Relaxed surfaces of AsRb3S3 (P213)

Miller indices refer to the conventional cell with roughly a = 9.5 Å. A slab's termination, or an adsorbate's site, needn't be the most stable one. Unless it was free, the lattice is the bulk crystal's, which may come from another functional.

A (100) slab (8 As, 24 Rb and 24 S atoms), relaxed in r2SCAN:
56
Lattice="9.8018 0 0 0 9.8018 0 0 0 34.4843" pbc="T T F"
Rb 5.745 5.305 7.833
Rb 3.902 9.397 7.818
S 2.627 6.348 7.893
S 5.24 2.38 9.093
Rb 1.682 3.563 9.45
As 7.433 2.179 9.7
S 8.212 4.301 9.739
As 2.715 6.968 10.031
S 1.685 8.979 10.114
S 4.929 7.451 10.318
Rb 8.212 8.068 10.718
Rb 4.311 0.555 11.748
Rb 5.431 4.442 11.691
S 7.382 1.59 11.895
Rb 0.577 0.599 12.89
S 2.488 3.386 12.873
Rb 9.095 4.295 12.956
S 9.261 7.445 13.944
Rb 3.071 6.638 14.089
As 7.093 7.611 14.602
S 6.373 5.467 14.69
S 3.279 0.519 14.879
As 2.607 2.68 15.027
Rb 6.549 1.697 15.489
S 0.445 2.539 15.681
Rb 9.145 5.482 16.663
Rb 0.542 9.216 16.653
S 7.216 8.249 16.774
S 2.315 6.453 17.71
Rb 5.443 5.486 17.831
Rb 4.244 9.221 17.822
S 5.346 2.362 18.803
Rb 1.648 3.204 18.996
As 7.508 2.221 19.458
S 8.18 4.381 19.606
S 1.473 9.235 19.794
As 2.192 7.092 19.882
Rb 7.971 8.065 20.395
S 4.36 7.258 20.54
Rb 4.194 0.606 21.529
S 7.389 1.515 21.611
Rb 5.478 4.302 21.594
S 2.481 3.31 22.59
Rb 9.212 4.346 22.737
Rb 0.531 0.458 22.794
Rb 3.311 6.635 23.766
S 0.028 7.251 24.166
S 6.586 5.724 24.37
As 7.616 7.735 24.453
S 3.311 0.6 24.745
As 2.532 2.722 24.785
Rb 6.583 1.338 25.034
S 0.339 2.521 25.392
S 7.528 8.355 26.591
Rb 8.803 5.306 26.666
Rb 0.845 9.397 26.651

A (110) slab (8 As, 24 Rb and 24 S atoms), relaxed in r2SCAN with the first 22 atoms held:
56
Lattice="9.8018 0 0 0 13.8618 0 0 0 29.1589" pbc="T T F"
Rb 5.488 10.396 12.016
S 2.534 8.937 12.108
Rb 4.313 2.635 12.847
Rb 6.611 5.884 12.847
Rb 9.195 9.539 12.847
As 2.233 13.554 12.847
As 2.668 6.931 13.154
S 4.391 13.169 13.421
S 0.51 6.356 13.539
Rb 8.091 0 13.893
S 1.554 1.313 14.278
S 6.455 9.083 14.881
Rb 3.19 10.396 15.266
S 5.41 4.04 15.62
S 9.292 11.089 15.737
As 7.569 3.465 16.005
Rb 4.294 0.858 16.312
Rb 1.71 4.512 16.312
Rb 9.214 7.762 16.312
As 7.134 10.704 16.312
Rb 0.587 0 17.143
S 7.435 1.459 17.051
S 6.148 2.702 8.258
S 5.253 10.805 8.837
Rb 2.952 3.335 8.857
Rb 8.905 0.872 9.003
S 9.418 3.984 8.963
As 7.448 10.354 9.106
Rb 4.731 7.551 9.152
As 7.263 3.949 9.716
Rb 1.864 11.401 10.018
Rb 5.519 0.016 10.159
Rb 0.464 6.865 10.161
S 7.477 8.428 10.319
S 8.242 11.881 10.62
S 2.313 0.729 10.816
S 3.331 5.553 11.458
S 7.336 2.596 11.573
Rb 0.579 3.422 12.077
Rb 5.48 6.974 17.082
S 2.435 7.8 17.586
S 8.232 4.844 17.701
S 7.213 9.667 18.343
S 3.341 12.377 18.539
S 2.576 1.968 18.84
Rb 5.365 3.532 18.998
Rb 0.618 10.38 19
Rb 6.765 12.857 19.141
As 2.362 6.447 19.443
Rb 9.632 2.845 20.007
As 2.547 0.042 20.053
S 4.517 6.412 20.195
Rb 4.004 9.525 20.156
Rb 7.853 7.061 20.302
S 0.352 13.454 20.322
S 1.247 7.694 20.901

A (111) slab (8 As, 24 Rb and 24 S atoms), relaxed in r2SCAN with the first 21 atoms held:
56
Lattice="13.8618 0 0 6.9309 12.0047 0 0 0 25.7563" pbc="T T F"
Rb 13.031 3.522 10.79
Rb 18.158 9.524 10.79
Rb 10.396 10.963 10.79
S 11.135 0.775 11.305
S 2.034 1.974 11.305
S 7.623 9.256 11.305
Rb 6.931 4.002 12.147
Rb 16.281 5.398 12.117
Rb 10.396 7.211 12.117
Rb 14.908 11.4 12.117
Rb 4.323 1.506 13.609
Rb 10.396 2.991 13.609
Rb 6.073 7.508 13.609
S 13.123 5.092 13.688
S 16.753 8.819 13.688
S 11.71 10.099 13.688
Rb 0 0 13.826
S 7.506 2.017 14.819
S 4.925 4.496 14.819
S 8.362 5.492 14.819
Rb 13.862 8.003 15.01
Rb 11.535 5.575 7.969
Rb 17.128 7.202 7.969
Rb 12.923 11.232 7.969
S 3.151 0.933 8.086
S 11.479 2.263 8.086
S 6.163 8.809 8.086
Rb 6.931 4.002 8.632
Rb 0 0 8.889
S 14.488 6.058 9.408
S 11.864 8.434 9.408
S 15.234 9.518 9.408
As 10.011 1.959 9.684
As 3.621 2.355 9.684
As 7.16 7.691 9.684
As 13.862 8.003 10.342
S 5.608 1.5 10.549
S 9.758 4.107 10.549
S 5.426 6.398 10.549
As 14.169 3.818 15.188
As 10.084 9.83 15.188
As 17.333 10.362 15.188
As 6.931 4.002 15.756
S 12.571 2.428 16.1
S 19.335 9.673 16.1
S 9.679 11.908 16.1
Rb 11.384 5.507 16.531
Rb 17.262 7.105 16.531
Rb 12.94 11.397 16.531
S 14.61 5.189 16.927
S 11.05 8.762 16.927
S 15.925 10.058 16.927
Rb 9.748 1.188 16.985
Rb 3.086 2.968 16.985
Rb 7.959 7.848 16.985
Rb 0 0 17.755

A (201) slab (12 As, 36 Rb and 36 S atoms), relaxed in r2SCAN with the first 42 atoms held:
84
Lattice="9.8018 0 0 0 21.9174 0 0 0 31.036" pbc="T T F"
Rb 3.19 13.915 12.333
S 6.455 12.548 12.384
Rb 4.313 5.787 12.493
S 7.435 19.152 12.47
S 9.292 14.722 12.562
Rb 0.587 17.797 13.019
As 7.134 14.538 13.229
As 2.233 2.996 13.423
Rb 5.488 21.655 13.634
S 4.391 2.812 14.091
Rb 9.214 11.747 14.159
S 2.534 20.299 14.183
Rb 8.091 3.619 14.319
S 1.554 4.986 14.269
S 5.41 7.997 14.679
S 3.347 16.857 14.725
Rb 9.195 21.104 14.693
As 7.569 7.574 15.226
Rb 1.71 8.664 15.187
Rb 5.507 11.23 15.236
S 7.268 14.18 15.463
S 2.367 12.121 15.573
Rb 0.606 15.071 15.8
Rb 6.611 17.637 15.849
As 2.668 18.727 15.81
Rb 4.294 5.197 16.343
S 8.247 9.444 16.311
S 0.51 18.304 16.357
Rb 3.19 0.765 16.717
S 6.455 21.315 16.767
S 9.292 1.571 16.946
S 7.435 6.002 16.853
Rb 4.313 14.554 16.877
Rb 0.587 4.646 17.402
As 7.134 1.388 17.613
As 2.233 11.763 17.807
Rb 5.488 8.504 18.017
S 4.391 11.579 18.474
Rb 9.214 20.514 18.543
S 2.534 7.149 18.566
Rb 8.091 12.386 18.703
S 1.554 13.753 18.652
S 6.264 4.434 8.121
S 9.449 6.054 8.433
Rb 0.832 9.129 8.47
Rb 3.173 5.558 8.553
As 7.283 6.118 9.143
Rb 9.025 3.05 9.453
S 2.292 11.744 9.925
Rb 8.93 12.579 10.243
S 3.209 8.329 10.543
S 5.171 21.089 10.48
Rb 5.546 2.484 10.723
As 7.377 20.693 10.794
S 2.326 3.385 11.179
S 7.337 5.373 11.328
Rb 1.859 0.119 11.377
Rb 6.49 8.889 11.538
As 2.284 10.182 11.51
Rb 0.536 6.431 11.564
S 0.065 9.661 11.684
S 8.229 0.656 11.794
Rb 4.531 18.243 11.905
Rb 9.432 8.058 19.131
S 3.328 3.728 19.242
S 4.966 16.639 19.352
As 7.185 16.119 19.526
Rb 1.59 17.412 19.498
Rb 5.436 19.87 19.472
Rb 6.759 4.265 19.659
S 2.436 20.927 19.708
S 7.227 0.999 19.857
As 2.477 5.608 20.242
Rb 0.645 1.9 20.313
S 8.11 17.972 20.493
S 0.27 5.212 20.556
Rb 4.029 13.721 20.793
S 7.193 14.557 21.111
Rb 4.124 1.334 21.583
As 2.382 20.183 21.894
Rb 8.073 20.743 22.483
Rb 5.733 17.172 22.566
S 4.548 20.247 22.603
S 1.364 21.867 22.916
